Relaxed structures from a DFT study of the aqueous cleavage of the Si-N bond of Si(NH2)3-NH2 (a cluster model of silicon nitride) by HO2⁻ (keeping its O-O bond); 3 further explicit waters

They can include metastable forms and fragments. Learned potentials proposed many of the starting structures.

The reactants' complex (15 H, 4 N, 5 O and 1 Si atoms, charge -1, singlet), relaxed in B3LYP-D4 in a continuum of water:
25
pbc="F F F"
N -0.798 -0.709 -2.095
Si -1.584 0.276 -0.9
N -3.217 0.768 -1.118
N -1.478 -0.701 0.537
N -0.682 1.738 -0.788
O 1.983 -0.494 1.19
O 1.021 -1.555 1.505
O 4.106 -1.126 2.561
O 0.719 1.756 1.788
O 2.035 -0.585 -1.467
H -1.01 -1.708 -2.081
H -0.854 -0.384 -3.061
H -3.465 1.39 -1.887
H -3.967 0.102 -0.947
H -1.877 -1.638 0.445
H -1.884 -0.278 1.373
H 0.216 1.805 -1.264
H -1.178 2.627 -0.835
H 0.167 -1.204 1.127
H 0.162 1.834 0.982
H 3.268 -0.876 2.044
H 3.969 -0.762 3.447
H 1.227 0.906 1.612
H 1.08 -0.642 -1.705
H 2.039 -0.543 -0.463

The products' complex (15 H, 4 N, 5 O and 1 Si atoms, charge -1, singlet), relaxed in B3LYP-D4 in a continuum of water:
25
pbc="F F F"
N -2.058 0.076 0.229
Si -0.31 -0.379 -0.654
N -0.097 1.335 -1.008
N -1.175 -1.454 -1.71
N -1.377 2.088 2.306
O 2.361 -0.936 -0.443
O 1.239 -0.844 -1.402
O 2.865 -3.47 -0.461
O 0.168 -0.883 0.881
O 2.462 1.63 0.269
H -1.907 0.786 0.979
H -2.469 -0.749 0.674
H -0.889 1.971 -0.934
H 0.404 1.534 -1.872
H -2.765 0.449 -0.411
H 2.115 -3.879 -0.005
H 2.664 -2.468 -0.45
H 1.536 1.777 -0.038
H -0.662 2.671 1.864
H -0.678 -1.898 -2.477
H 2.567 0.66 0.033
H 1.14 -1.055 0.775
H -0.919 1.614 3.088
H -2.152 -1.303 -1.949
H -2.063 2.726 2.714

An intermediate (15 H, 4 N, 5 O and 1 Si atoms, charge -1, singlet), relaxed in B3LYP-D4 in a continuum of water:
25
pbc="F F F"
N 1.36 -0.207 1.321
Si 0.026 -0.896 0.255
N -1.14 0.308 0.849
N 0.96 -0.599 -1.22
N -0.072 -2.514 0.982
O -1.303 -1.488 -0.961
O -2.449 -2.043 -0.245
O 1.983 2.356 0.548
O 0.731 2.057 -2.055
O -1.686 2.468 -0.745
H 1.115 -0.188 2.314
H 2.23 -0.741 1.265
H -2.465 2.206 -1.258
H -0.925 0.722 1.756
H 1.973 -0.599 -1.099
H 0.732 -1.177 -2.027
H 0.528 -2.705 1.782
H -0.04 -3.314 0.349
H -2.102 -0.029 0.877
H 1.755 1.417 0.851
H 1.608 2.398 -0.355
H -0.156 2.311 -1.712
H 0.795 1.09 -1.802
H -1.47 1.662 -0.171
H -1.988 -2.495 0.501

An intermediate (15 H, 4 N, 5 O and 1 Si atoms, charge -1, singlet), relaxed in B3LYP-D4 in a continuum of water:
25
pbc="F F F"
N -1.326 1.921 1.075
Si -0.282 0.194 0.469
N 0.699 0.43 1.882
N 0.01 1.064 -1.037
N -1.855 -0.603 0.571
O 0.442 -1.311 -0.044
O 1.826 -1.161 -0.515
O 1.532 -1.585 -3.044
O -2.518 0.299 -2.068
O 3.242 -1.83 1.521
H -2.097 2.137 0.437
H -1.735 1.821 2.009
H 0.814 1.338 2.324
H 2.673 -1.59 0.7
H 0.801 0.679 -1.553
H 0.115 2.076 -1.003
H -1.814 -1.622 0.58
H -2.498 -0.305 1.301
H 1.554 -0.116 1.954
H -0.731 2.753 1.108
H 1.656 -1.414 -2.041
H -2.581 -0.131 -1.181
H -1.609 0.683 -1.969
H 2.907 -2.689 1.818
H 0.776 -1.035 -3.294

An intermediate (15 H, 4 N, 5 O and 1 Si atoms, charge -1, singlet), relaxed in B3LYP-D4 in a continuum of water:
25
pbc="F F F"
N 0.55 1.232 -0.336
Si 0.137 -0.12 0.725
N -1.286 -0.043 1.725
N 1.386 -1.309 0.993
N 1.097 0.964 2.262
O -0.553 -1.11 -0.539
O -1.54 -0.405 -1.373
O -3.809 -1.344 -0.638
O -0.044 -0.255 -3.528
O 2.44 0.417 -2.138
H -0.17 1.333 -1.054
H 0.714 2.147 0.08
H -2.168 -0.301 1.289
H 1.106 0.453 3.15
H 1.79 -1.442 1.917
H 1.271 -2.211 0.537
H 0.651 1.866 2.451
H 2.073 1.163 2.028
H -1.433 0.695 2.409
H 1.815 0.728 -1.408
H -2.897 -0.957 -0.92
H 0.837 -0.062 -3.151
H -0.652 -0.305 -2.719
H 2.83 -0.4 -1.794
H -4.146 -0.732 0.031
